Relaxed surfaces of B3Mg2Ag (R-3m)

Miller indices refer to the conventional cell with roughly a = 3.1 Å, c = 51.8 Å. A slab's termination, or an adsorbate's site, needn't be the most stable one. Unless it was free, the lattice is the bulk crystal's, which may come from another functional.

A (0001) slab (2 Ag, 6 B and 4 Mg atoms), relaxed in r2SCAN:
12
Lattice="3.0695 0 0 -1.5347 2.6582 0 0 0 29.2989" pbc="T T F"
Ag 0 0 7.288
Mg 0 1.772 9.498
B 0 0 11.145
B 1.535 0.886 11.151
Mg 0 1.772 12.909
B 1.535 0.886 14.648
B 0 0 14.651
Mg 0 1.772 16.39
B 0 0 18.148
B 1.535 0.886 18.154
Mg 0 1.772 19.801
Ag 1.535 0.886 22.011
